Relaxed surfaces of La3Se3S10Hf5In (Fmm2)

Miller indices refer to the conventional cell with roughly a = 38.8 Å, b = 17.9 Å, c = 6.2 Å. A slab's termination, or an adsorbate's site, needn't be the most stable one. Unless it was free, the lattice is the bulk crystal's, which may come from another functional.

A (151) slab (40 Hf, 8 In, 24 La, 80 S and 24 Se atoms), relaxed in r2SCAN with the first 68 atoms held:
176
Lattice="17.8125 0 0 2.6621 19.4593 0 0 0 28.8678" pbc="T T F"
S 13.343 13.495 12.129
S 2.604 13.559 12.147
La 15.261 11.11 12.218
S 6.244 13.491 12.176
S 9.749 13.542 12.183
S 16.896 13.554 12.219
La 8.613 7.285 12.346
Se 8.547 10.368 12.63
S 7.087 4.924 13.048
S 17.754 4.913 13.01
S 3.582 4.976 13.049
S 10.68 4.979 13.003
Se 1.641 7.993 12.995
S 14.234 4.907 13.082
La 1.627 11.025 13.275
Hf 4.44 14.933 13.309
Hf 11.568 14.933 13.314
Hf 8.021 15.02 13.308
Hf 15.085 15.021 13.319
Hf 18.67 15.018 13.356
La 12.599 7.32 13.469
In 4.347 18.888 13.553
Se 12.638 10.355 13.718
In 11.584 18.873 13.745
Hf 5.359 3.287 13.925
Hf 12.423 3.285 13.935
Hf 1.778 3.372 13.94
Hf 8.906 3.372 13.944
Hf 16.007 3.282 13.973
Se 5.885 7.987 13.993
La 5.951 11.076 14.202
La 16.777 7.236 14.525
S 6.208 16.349 14.472
S 2.671 16.391 14.458
S 9.798 16.391 14.462
S 13.31 16.386 14.487
S 16.874 16.386 14.49
Se 16.791 10.275 14.73
S 7.136 1.75 14.846
S 17.822 1.751 14.843
S 3.546 1.79 14.863
S 10.648 1.751 14.872
S 14.212 1.751 14.875
Se 9.976 7.827 15.069
S 8.018 13.249 15.216
S 15.092 13.313 15.234
La 9.936 10.863 15.305
S 18.733 13.245 15.262
S 4.424 13.296 15.269
S 11.571 13.307 15.306
La 3.288 7.039 15.432
Se 3.223 10.122 15.717
S 1.762 4.678 16.134
S 5.356 4.733 16.089
S 12.43 4.667 16.097
S 16.071 4.729 16.136
Se 14.129 7.747 16.082
S 8.909 4.661 16.169
La 14.115 10.779 16.361
Hf 6.243 14.687 16.4
Hf 16.928 14.687 16.396
Hf 2.697 14.774 16.395
Hf 9.761 14.774 16.405
Hf 13.345 14.771 16.443
La 7.274 7.074 16.555
In 16.835 18.642 16.64
Se 7.313 10.109 16.804
In 6.259 18.626 16.831
Se 16.28 8.597 7.927
La 16.298 11.499 8.452
S 15.142 14.211 8.652
Se 2.709 8.602 8.889
S 18.623 13.73 8.906
S 4.42 13.686 9.024
S 7.911 13.699 8.982
S 11.541 13.599 9.086
S 12.528 4.882 9.54
La 13.953 7.573 9.493
La 2.603 11.431 9.457
Se 13.809 10.652 9.625
S 5.248 4.991 9.749
S 1.745 5.037 9.811
S 16.016 5.16 9.797
S 8.885 5.219 9.934
Se 6.922 8.392 10.011
La 18.013 7.566 10.154
Hf 9.741 14.885 10.24
Hf 13.313 14.954 10.233
La 6.855 11.234 10.341
Hf 2.611 15.018 10.287
Hf 6.168 14.987 10.333
Hf 16.895 15.002 10.31
Se 17.871 10.594 10.746
Hf 7.105 3.812 10.938
Hf 10.678 3.816 10.908
Se 11.281 8.235 10.929
In 9.762 19.102 10.928
Hf 3.528 3.706 11.019
Hf 17.764 3.723 10.969
Hf 14.245 3.762 10.979
La 4.351 7.544 11.144
S 8.004 16.528 11.135
S 11.535 16.472 11.128
La 11.369 11.275 11.179
S 4.384 16.544 11.178
S 15.091 16.539 11.2
S 18.632 16.579 11.173
S 15.971 2.045 11.599
S 5.353 2.055 11.617
S 8.909 2.142 11.587
S 12.445 2.095 11.61
S 1.726 2.063 11.651
Se 4.277 10.564 11.722
Se 15.328 8.057 12.003
In 16.837 18.983 12.563
Hf 7.091 3.082 16.932
Se 18.454 7.715 16.908
Hf 3.583 3.149 16.966
Hf 10.681 3.058 16.96
Hf 17.821 3.1 16.961
Hf 14.26 3.183 16.981
La 11.367 6.977 17.514
La 18.34 10.7 17.456
S 4.466 16.188 17.59
S 7.99 16.219 17.582
S 11.55 16.207 17.609
S 15.158 16.206 17.573
S 18.697 16.172 17.58
Se 11.449 9.953 17.798
S 1.789 1.519 17.936
S 5.329 1.452 17.902
S 8.881 1.471 17.936
S 12.498 1.482 17.905
S 16.03 1.593 18.003
Se 4.743 7.568 18.075
La 15.911 6.72 18.251
La 4.574 10.6 18.429
S 2.68 13.054 18.434
S 13.384 13.096 18.434
S 6.237 13.108 18.54
S 9.747 13.114 18.461
S 16.91 13.098 18.468
Se 15.799 9.643 18.645
Se 8.902 7.507 19.148
S 10.71 4.451 19.223
La 2.101 6.85 19.219
La 8.804 10.461 19.218
S 7.053 4.394 19.315
S 14.113 4.627 19.251
S 17.873 4.646 19.317
S 3.623 4.391 19.388
Hf 11.596 14.649 19.45
Hf 4.455 14.712 19.509
Hf 15.141 14.69 19.46
Hf 18.694 14.66 19.477
Hf 7.994 14.758 19.507
Se 2.123 9.65 19.824
Hf 8.945 2.786 19.94
Hf 12.505 2.756 19.936
Hf 15.991 3.013 19.946
Hf 5.327 2.568 20.033
Hf 1.766 2.737 20.017
La 6.382 7.056 20.376
Se 6.386 9.877 20.796
In 11.632 18.728 20.784
S 13.353 15.462 20.916
S 16.93 15.48 20.908
S 6.215 15.557 20.932
S 2.652 15.384 20.97
S 9.821 15.398 20.965
In 18.759 19.06 21.013
S 3.501 1.617 21.31
S 7.203 1.641 21.315
S 10.695 1.677 21.259
S 14.316 1.847 21.345
S 17.707 1.928 21.406

A (351) slab (40 Hf, 8 In, 24 La, 80 S and 24 Se atoms), relaxed in r2SCAN with the first 85 atoms held:
176
Lattice="17.8125 0 0 7.9864 19.9459 0 0 0 29.4754" pbc="T T F"
La 8.613 6.277 12.107
In 9.671 18.274 12.084
In 16.908 18.23 12.27
S 7.087 3.836 12.435
S 17.754 3.831 12.396
S 3.582 3.887 12.444
S 10.68 3.897 12.399
S 14.234 3.814 12.466
La 15.261 10.075 12.572
S 11.533 15.624 12.598
S 7.996 15.667 12.591
S 15.123 15.667 12.595
S 18.634 15.658 12.619
S 22.198 15.658 12.622
Se 19.453 6.876 12.857
Se 8.547 9.279 12.864
S 6.244 12.435 12.899
S 13.343 12.445 12.854
S 9.749 12.484 12.913
S 20.416 12.506 12.881
Hf 5.359 2.082 13.048
S 16.896 12.489 12.951
Hf 12.423 2.078 13.058
Hf 16.007 2.07 13.094
Hf 1.778 2.164 13.076
Hf 8.906 2.163 13.08
La 12.599 6.138 13.221
La 19.44 9.828 13.603
S 7.136 0.422 13.72
S 10.648 0.418 13.746
S 14.212 0.418 13.748
S 17.822 0.423 13.717
S 3.546 0.458 13.743
Se 5.885 6.715 13.843
Se 12.638 9.098 13.937
Hf 11.568 13.683 14.246
Hf 22.253 13.684 14.242
La 16.777 5.891 14.252
Hf 8.021 13.77 14.254
Hf 15.085 13.769 14.265
Hf 18.67 13.76 14.301
La 5.951 9.735 14.527
Se 9.976 6.391 14.881
Se 16.791 8.861 14.925
La 3.288 5.556 15.118
In 22.16 17.553 15.095
In 11.584 17.508 15.282
S 1.762 3.115 15.446
S 12.43 3.11 15.407
S 5.356 3.176 15.41
S 8.909 3.093 15.477
S 16.071 3.165 15.455
La 9.936 9.354 15.583
S 6.208 14.903 15.61
S 9.798 14.946 15.606
S 13.31 14.937 15.63
S 16.874 14.937 15.633
S 20.484 14.946 15.602
Se 14.129 6.155 15.869
Se 21.036 8.558 15.876
S 8.018 11.724 15.865
S 18.733 11.714 15.91
S 15.092 11.785 15.892
S 22.237 11.763 15.925
S 11.571 11.768 15.962
Hf 10.683 1.349 16.105
Hf 3.581 1.442 16.091
Hf 7.099 1.357 16.069
Hf 14.266 1.443 16.087
Hf 17.847 1.361 16.059
La 7.274 5.417 16.233
La 14.115 9.107 16.614
S 9.798 19.647 16.732
S 20.484 19.647 16.728
S 13.31 19.643 16.757
S 16.874 19.642 16.76
S 24.021 19.683 16.754
Se 18.374 5.994 16.854
Se 7.313 8.377 16.948
La 11.453 5.17 17.263
Hf 6.243 12.962 17.257
Hf 9.761 13.048 17.276
Hf 13.345 13.039 17.312
Hf 16.928 12.963 17.253
Hf 20.509 13.048 17.266
Se 16.275 8.348 7.958
Se 20.526 8.241 8.914
La 16.291 11.141 8.949
S 12.531 4.397 8.972
S 5.259 4.462 9.19
S 19.572 4.523 9.269
S 16.017 4.622 9.254
La 13.95 7.065 9.332
S 8.87 4.646 9.413
S 15.127 13.766 9.654
S 18.633 13.316 9.778
Se 13.799 10.086 9.938
S 11.542 13.249 9.93
S 7.92 13.291 9.871
S 22.226 13.312 9.876
La 18.026 6.976 9.963
Se 6.933 7.788 9.972
La 20.435 10.961 9.958
Hf 10.665 3.104 10.136
Hf 3.544 2.988 10.227
Hf 14.24 3.036 10.193
Hf 17.768 3.025 10.176
Hf 7.101 3.069 10.172
S 15.988 1.285 10.545
S 1.727 1.274 10.587
S 5.344 1.273 10.577
S 8.913 1.341 10.552
S 12.434 1.329 10.575
La 6.902 10.549 10.75
La 4.353 6.778 10.928
Se 11.288 7.469 10.86
Se 17.88 9.856 11.036
Hf 9.744 14.24 11.324
Hf 13.311 14.313 11.346
Hf 6.176 14.301 11.422
Hf 16.896 14.288 11.376
Hf 20.427 14.342 11.384
La 11.381 10.44 11.582
Se 15.339 7.102 11.883
Se 4.303 9.651 11.997
La 18.328 8.852 17.711
Se 4.734 5.661 17.821
La 15.877 4.779 17.885
Se 11.455 8.077 17.924
S 7.059 2.366 18.544
S 10.721 2.437 18.503
S 14.123 2.564 18.536
S 17.867 2.569 18.581
La 4.584 8.597 18.634
S 7.985 14.309 18.641
S 15.157 14.297 18.635
S 22.282 14.281 18.639
S 3.613 2.33 18.656
Se 15.751 7.628 18.723
S 18.704 14.216 18.667
S 11.545 14.28 18.684
Hf 12.519 0.649 18.939
Hf 16.004 0.83 18.923
La 2.105 4.781 18.906
Se 8.92 5.436 18.865
Hf 5.321 0.469 19.038
Hf 1.761 0.593 18.984
Hf 8.949 0.703 18.957
S 13.407 11.048 19.012
S 16.847 11.038 19.038
S 20.525 11.008 19.018
S 6.23 11.09 19.148
S 9.708 11.078 19.06
La 8.804 8.325 19.388
In 16.961 17.186 19.63
Se 19.952 7.475 19.905
La 6.394 4.793 20.009
In 24.068 17.269 19.972
S 11.483 19.208 20.097
Hf 18.684 12.347 20.172
Hf 11.601 12.379 20.156
Hf 15.124 12.513 20.222
S 18.687 19.39 20.164
S 22.307 19.473 20.204
Hf 22.262 12.543 20.291
Hf 7.984 12.59 20.307
S 15.192 19.379 20.25
S 7.89 19.548 20.275
Se 6.391 7.521 20.866
S 9.864 13.066 21.835
S 13.31 13.115 21.797
S 16.964 13.089 21.805
S 6.2 13.221 21.831
In 11.54 15.399 21.82
S 20.397 13.024 21.851
In 18.706 15.253 22.035

A (001) slab (40 Hf, 8 In, 24 La, 80 S and 24 Se atoms), relaxed in r2SCAN with the first 66 atoms held:
176
Lattice="17.9098 0 0 8.9549 19.3976 0 0 0 28.4826" pbc="T T F"
Hf 17.91 3.875 11.913
Hf 7.161 3.962 11.933
Hf 10.748 3.962 11.933
Hf 16.116 15.436 11.933
Hf 19.703 15.436 11.933
Hf 8.955 15.522 11.913
In 7.053 0 11.977
In 10.857 0 11.977
Hf 3.56 3.874 11.971
Hf 14.35 3.874 11.971
Hf 12.515 15.524 11.971
Hf 23.304 15.524 11.971
S 16.146 5.489 12.942
S 19.674 5.489 12.942
S 7.191 13.908 12.942
S 10.719 13.908 12.942
S 5.331 5.424 12.993
S 8.955 5.438 12.994
S 12.579 5.424 12.993
S 14.286 13.974 12.993
S 17.91 13.96 12.994
S 21.533 13.974 12.993
S 3.58 2.419 14.036
S 7.162 2.417 13.979
S 10.748 2.417 13.979
S 14.329 2.419 14.036
S 17.91 2.458 14.01
S 8.955 16.94 14.01
S 12.535 16.978 14.036
S 16.117 16.981 13.979
S 19.703 16.981 13.979
S 23.284 16.978 14.036
La 17.91 7.735 14.308
La 8.955 11.662 14.308
Se 8.955 8.566 14.384
Se 17.91 10.831 14.384
La 5.986 7.86 14.503
La 11.924 7.86 14.503
Se 14.915 8.493 14.473
Se 20.904 8.493 14.473
Se 5.96 10.905 14.473
Se 11.949 10.905 14.473
La 14.941 11.538 14.503
La 20.879 11.538 14.503
Hf 8.955 3.875 14.993
Hf 16.116 3.962 15.012
Hf 19.703 3.962 15.012
Hf 7.161 15.436 15.012
Hf 10.748 15.436 15.012
Hf 17.91 15.522 14.993
In 1.902 0 15.057
In 16.008 0 15.057
Hf 5.395 3.874 15.05
Hf 12.515 3.874 15.05
Hf 14.35 15.524 15.05
Hf 21.47 15.524 15.05
S 7.191 5.489 16.022
S 10.719 5.489 16.022
S 16.146 13.908 16.022
S 19.674 13.908 16.022
S 3.624 5.424 16.072
S 14.286 5.424 16.072
S 17.91 5.438 16.074
S 8.955 13.96 16.074
S 12.579 13.974 16.072
S 23.241 13.974 16.072
S 3.596 2.876 7.53
S 14.314 2.876 7.53
S 7.147 3.05 7.455
S 10.763 3.05 7.455
S 16.102 16.347 7.455
S 19.718 16.347 7.455
S 12.551 16.522 7.53
S 23.269 16.522 7.53
S 17.91 2.53 7.658
S 8.955 16.867 7.658
In 2.266 0 7.967
In 15.644 0 7.967
Hf 1.761 3.7 8.939
Hf 16.149 3.7 8.939
Hf 8.955 3.829 8.874
Hf 5.394 3.85 8.912
Hf 12.516 3.85 8.912
Hf 14.349 15.547 8.912
Hf 21.471 15.547 8.912
Hf 17.91 15.568 8.874
Hf 10.716 15.698 8.939
Hf 25.104 15.698 8.939
S 17.91 5.309 9.724
S 8.955 14.089 9.724
S 3.544 5.423 9.804
S 14.366 5.423 9.804
S 7.208 5.489 9.832
S 10.702 5.489 9.832
S 16.163 13.909 9.832
S 19.657 13.909 9.832
S 12.499 13.975 9.804
S 23.321 13.975 9.804
S 1.812 2.321 10.913
S 16.098 2.321 10.913
S 5.385 2.412 10.868
S 8.955 2.422 10.868
S 12.525 2.412 10.868
S 14.34 16.986 10.868
S 17.91 16.975 10.868
S 21.48 16.986 10.868
S 10.767 17.077 10.913
S 25.053 17.077 10.913
La 8.955 7.778 11.355
Se 17.91 8.569 11.368
Se 8.955 10.829 11.368
La 17.91 11.619 11.355
La 14.897 7.861 11.546
La 20.923 7.861 11.546
Se 5.969 8.547 11.477
Se 11.941 8.547 11.477
Se 14.924 10.85 11.477
Se 20.896 10.85 11.477
La 5.942 11.537 11.546
La 11.968 11.537 11.546
In 6.792 0 15.998
In 11.118 0 15.998
S 1.806 2.475 17.247
S 8.955 2.481 17.244
S 16.104 2.475 17.247
S 10.761 16.923 17.247
S 17.91 16.917 17.244
S 25.059 16.923 17.247
S 5.384 2.458 17.273
S 12.526 2.458 17.273
S 14.339 16.939 17.273
S 21.481 16.939 17.273
La 8.955 7.63 17.379
Se 17.91 8.609 17.356
Se 8.955 10.789 17.356
La 17.91 11.768 17.379
La 14.987 7.848 17.514
La 20.832 7.848 17.514
Se 5.943 8.464 17.469
Se 11.967 8.464 17.469
Se 14.898 10.934 17.469
Se 20.922 10.934 17.469
La 6.032 11.55 17.514
La 11.877 11.55 17.514
Hf 3.577 4.063 18.039
Hf 7.161 4.111 17.994
Hf 10.749 4.111 17.994
Hf 14.332 4.063 18.039
Hf 17.91 4.062 17.968
Hf 8.955 15.336 17.968
Hf 12.532 15.335 18.039
Hf 16.116 15.286 17.994
Hf 19.704 15.286 17.994
Hf 23.287 15.335 18.039
S 16.143 5.443 19.215
S 19.677 5.443 19.215
S 7.188 13.955 19.215
S 10.722 13.955 19.215
S 8.955 5.298 19.296
S 17.91 14.1 19.296
S 5.369 5.148 19.482
S 12.54 5.148 19.482
S 14.324 14.25 19.482
S 21.495 14.25 19.482
La 17.91 7.745 20.13
La 8.955 11.653 20.13
La 6.008 7.958 20.282
La 11.902 7.958 20.282
La 14.963 11.439 20.282
La 20.857 11.439 20.282
Se 14.886 8.46 20.534
Se 20.934 8.46 20.534
Se 8.955 8.619 20.464
Se 17.91 10.779 20.464
Se 5.931 10.937 20.534
Se 11.979 10.937 20.534

A (201) slab (40 Hf, 8 In, 24 La, 80 S and 24 Se atoms), relaxed in r2SCAN with the first 65 atoms held:
176
Lattice="17.9098 0 0 8.9549 20.352 0 0 0 27.7054" pbc="T T F"
Hf 3.56 1.179 12.217
Hf 14.35 1.179 12.217
Hf 17.91 1.198 12.162
Hf 7.161 1.274 12.207
Hf 10.748 1.274 12.207
S 8.955 14.879 12.244
S 16.117 14.927 12.227
S 19.703 14.927 12.227
S 12.535 14.907 12.281
S 23.284 14.907 12.281
La 8.955 5.084 12.678
Hf 7.161 13.142 12.745
Hf 10.748 13.142 12.745
Hf 14.35 13.214 12.807
Hf 17.91 13.23 12.752
Hf 21.47 13.214 12.807
La 2.969 5.143 12.902
La 14.941 5.143 12.902
Se 17.91 5.853 13.002
Se 5.96 5.756 13.065
Se 11.949 5.756 13.065
S 16.146 11.381 13.244
S 19.674 11.381 13.244
S 5.331 11.428 13.312
S 8.955 11.414 13.309
S 12.579 11.428 13.312
S 1.764 2.424 13.632
S 16.146 2.424 13.632
S 5.331 2.347 13.66
S 12.579 2.347 13.66
S 8.955 2.36 13.666
Se 8.955 8.012 13.687
S 12.535 19.519 13.746
S 16.117 19.534 13.69
S 19.703 19.534 13.69
S 23.284 19.519 13.746
S 8.955 19.564 13.732
Se 14.915 8.055 13.795
Se 20.904 8.055 13.795
La 17.91 8.827 13.867
La 5.986 8.649 14.015
La 11.924 8.649 14.015
In 10.857 16.905 13.986
In 24.963 16.905 13.986
Hf 1.794 0.342 15.143
Hf 8.955 0.266 15.098
Hf 16.116 0.342 15.143
Hf 5.395 0.247 15.152
Hf 12.515 0.247 15.152
S 17.91 13.947 15.18
S 7.162 13.995 15.163
S 10.748 13.995 15.163
S 14.329 13.975 15.216
S 21.49 13.975 15.216
La 17.91 4.152 15.613
Hf 16.116 12.21 15.68
Hf 19.703 12.21 15.68
Hf 8.955 12.298 15.687
Hf 12.515 12.282 15.743
Hf 23.304 12.282 15.743
La 5.986 4.211 15.837
La 11.924 4.211 15.837
Se 8.955 4.921 15.937
Se 2.995 4.824 16
Se 14.915 4.824 16
S 7.124 1.801 7.644
S 10.786 1.801 7.644
S 3.517 1.43 7.722
S 14.393 1.43 7.722
In 10.973 19.36 7.723
In 24.847 19.36 7.723
S 17.91 1.21 7.77
S 7.138 15.473 8.863
S 10.772 15.473 8.863
S 14.348 15.502 8.933
S 21.471 15.502 8.933
S 17.91 15.612 8.99
Hf 8.955 2.089 9.209
Hf 5.34 1.981 9.301
Hf 12.57 1.981 9.301
Hf 1.754 1.968 9.412
Hf 16.155 1.968 9.412
Hf 8.955 14.221 9.905
Se 8.955 6.742 10.043
Hf 16.145 14.127 9.954
Hf 19.675 14.127 9.954
Hf 12.511 14.177 9.962
Hf 23.309 14.177 9.962
Se 2.975 6.712 10.136
Se 14.935 6.712 10.136
La 5.963 6.122 10.213
La 11.946 6.122 10.213
La 17.91 6.295 10.151
S 7.211 12.347 10.254
S 10.699 12.347 10.254
S 14.308 12.345 10.262
S 21.512 12.345 10.262
S 17.91 12.393 10.25
In 15.929 17.6 10.315
In 19.891 17.6 10.315
S 3.622 3.297 10.623
S 14.288 3.297 10.623
S 7.184 3.382 10.626
S 10.726 3.382 10.626
S 17.91 3.356 10.563
S 8.955 0.179 10.7
S 5.394 0.069 10.768
S 12.516 0.069 10.768
Se 17.91 9.066 10.842
S 10.765 20.34 10.775
S 25.055 20.34 10.775
Se 5.984 8.945 10.914
Se 11.926 8.945 10.914
La 8.955 9.727 11.041
La 14.87 9.576 11.237
La 20.949 9.576 11.237
S 7.205 10.396 16.124
S 10.705 10.396 16.124
S 14.263 10.431 16.163
S 17.91 10.429 16.151
S 21.557 10.431 16.163
Se 17.91 7.106 16.519
S 3.653 1.513 16.591
S 14.257 1.513 16.591
S 17.91 1.545 16.571
S 7.2 1.57 16.553
S 10.71 1.57 16.553
Se 5.949 7.16 16.673
Se 11.961 7.16 16.673
La 8.955 7.899 16.822
S 14.361 18.685 16.825
S 21.459 18.685 16.825
La 14.972 7.707 16.914
La 20.847 7.707 16.914
In 15.991 15.659 16.869
In 19.829 15.659 16.869
S 10.721 18.738 16.926
S 25.099 18.738 16.926
S 17.91 18.753 16.953
Hf 12.571 19.974 18.114
Hf 23.249 19.974 18.114
Hf 8.955 20.133 18.129
Hf 16.081 20.066 18.128
Hf 19.738 20.066 18.128
S 8.955 12.837 18.23
S 16.104 12.927 18.228
S 19.716 12.927 18.228
S 12.526 12.886 18.26
S 23.293 12.886 18.26
Hf 7.15 11.101 18.439
Hf 10.76 11.101 18.439
Hf 17.91 11.174 18.379
La 8.955 3.302 18.474
Hf 14.333 11.156 18.46
Hf 21.486 11.156 18.46
La 2.884 3.428 18.703
La 15.026 3.428 18.703
Se 17.91 4.187 18.796
Se 5.914 3.919 18.857
Se 11.996 3.919 18.857
S 16.147 9.512 19.198
S 19.672 9.512 19.198
S 8.955 9.576 19.311
La 6.008 6.791 19.54
La 11.902 6.791 19.54
La 17.91 7.105 19.455
S 5.343 9.675 19.533
S 12.567 9.675 19.533
S 8.955 0.622 19.612
S 1.863 0.7 19.57
S 16.047 0.7 19.57
Se 8.955 6.137 19.558
Se 3.02 6.279 19.657
Se 14.89 6.279 19.657
S 5.361 -0.002 19.794
S 12.549 -0.002 19.794
